Relaxed structures: Fm-3m Ir(111) on Fm-3m DyH2(111)

7 cells of Ir(111) on 4 of DyH2(111), with [12-3] along [10-1]; the film is strained by +1.9% and +1.9% in the plane and −0.8% along its normal. The learned potential PET-MAD placed the film on the substrate, for up to three pairs of terminations. DFT then relaxed up to 6 Å on each side of the interface, with the rest of the substrate held and the rest of the film rigid, and the same atoms of each slab alone.

The interface (Dy16H32Ir42), relaxed in r2SCAN+rVV10:
90
Lattice="7.309 0 0 -3.6545 6.3298 0 0 0 38.4" pbc="T T F"
H -0.006 2.114 7.597
H 3.648 2.114 7.597
H -1.833 5.279 7.597
H 1.821 5.279 7.597
Dy 1.82 3.162 8.528
Dy 5.474 3.162 8.528
Dy -0.007 6.326 8.528
Dy 3.647 6.326 8.528
H 1.816 1.052 9.208
H 5.47 1.052 9.208
H -0.012 4.217 9.208
H 3.643 4.217 9.208
H 1.819 3.164 10.717
H 5.473 3.164 10.717
H -0.008 6.329 10.717
H 3.646 6.329 10.717
Dy 1.821 1.052 11.496
Dy 5.475 1.052 11.496
Dy -0.007 4.216 11.496
Dy 3.648 4.216 11.496
H -0.008 2.109 12.243
H 3.646 2.109 12.243
H -1.835 5.274 12.243
H 1.819 5.274 12.243
H 1.812 1.058 13.684
H 5.475 1.061 13.694
H -0.014 4.2 13.711
H 3.642 4.206 13.746
Dy -1.851 5.284 14.444
Dy 1.817 5.283 14.448
Dy -0.003 2.086 14.479
Dy 3.639 2.095 14.458
H 1.832 3.188 15.135
H 5.448 3.176 15.148
H -0.019 6.304 15.123
H 3.64 6.281 15.124
H 5.46 0.956 16.217
H 1.82 1.068 16.153
H -0.021 4.212 16.38
H -0.036 2.067 16.731
H 3.693 2.233 16.666
H 1.921 5.121 16.656
H -2.011 5.246 16.658
Dy 1.809 3.071 17.415
Dy -1.766 3.227 17.43
Dy -0.02 6.312 17.395
Dy 3.528 6.311 17.414
H 3.6 4.158 18.111
Ir 2.899 1.307 19.836
Ir 3.47 4.053 19.786
Ir -1.227 4.972 19.831
Ir 1.362 5.824 19.839
Ir 5.559 2.132 19.908
Ir 0.745 3.128 19.912
Ir 0.344 0.462 19.979
Ir 2.4 2.844 22.034
Ir 5.004 3.712 22.034
Ir 1.897 0.101 22.08
Ir 4.46 0.996 22.062
Ir -0.225 1.925 22.117
Ir 0.31 4.64 22.056
Ir 2.936 5.519 22.057
Ir 6.045 0.7 24.25
Ir 3.962 2.515 24.237
Ir 1.876 4.32 24.244
Ir -2.823 5.221 24.243
Ir 1.356 1.611 24.252
Ir -0.736 3.421 24.255
Ir -0.214 6.129 24.257
Ir 0.309 0.408 26.449
Ir 2.919 1.313 26.449
Ir 5.529 2.217 26.449
Ir 0.831 3.121 26.449
Ir 3.441 4.025 26.449
Ir -1.258 4.93 26.449
Ir 1.353 5.834 26.449
Ir 1.877 0.106 28.634
Ir 4.487 1.01 28.634
Ir -0.212 1.915 28.634
Ir 2.399 2.819 28.634
Ir 5.009 3.723 28.634
Ir 0.311 4.628 28.634
Ir 2.921 5.532 28.634
Ir 6.052 0.708 30.767
Ir 1.353 1.612 30.767
Ir 3.964 2.517 30.767
Ir -0.735 3.421 30.767
Ir 1.876 4.325 30.767
Ir -2.823 5.229 30.767
Ir -0.213 6.134 30.767

The strained slab of Fm-3m Ir(111) alone (Ir42), relaxed in r2SCAN+rVV10:
42
Lattice="7.309 0 0 -3.6545 6.3298 0 0 0 24" pbc="T T F"
Ir 0.286 0.396 6.586
Ir 2.896 1.3 6.586
Ir 5.507 2.204 6.586
Ir 0.808 3.109 6.586
Ir 3.418 4.013 6.586
Ir -1.28 4.917 6.586
Ir 1.33 5.822 6.586
Ir 1.855 0.093 8.723
Ir 4.465 0.997 8.723
Ir -0.233 1.902 8.723
Ir 2.377 2.806 8.723
Ir 4.987 3.71 8.723
Ir 0.289 4.614 8.723
Ir 2.899 5.519 8.723
Ir 6.029 0.693 10.905
Ir 1.33 1.597 10.905
Ir 3.941 2.501 10.905
Ir -0.758 3.405 10.905
Ir 1.852 4.31 10.905
Ir -2.846 5.214 10.905
Ir -0.236 6.118 10.905
Ir 0.288 0.398 13.111
Ir 2.898 1.302 13.111
Ir 5.508 2.206 13.111
Ir 0.81 3.11 13.111
Ir 3.42 4.015 13.111
Ir -1.279 4.919 13.111
Ir 1.332 5.823 13.111
Ir 1.856 0.095 15.296
Ir 4.466 1 15.296
Ir -0.233 1.904 15.296
Ir 2.378 2.808 15.296
Ir 4.988 3.712 15.296
Ir 0.289 4.617 15.296
Ir 2.9 5.521 15.296
Ir 6.031 0.697 17.429
Ir 1.333 1.602 17.429
Ir 3.943 2.506 17.429
Ir -0.756 3.41 17.429
Ir 1.855 4.314 17.429
Ir -2.844 5.219 17.429
Ir -0.234 6.123 17.429
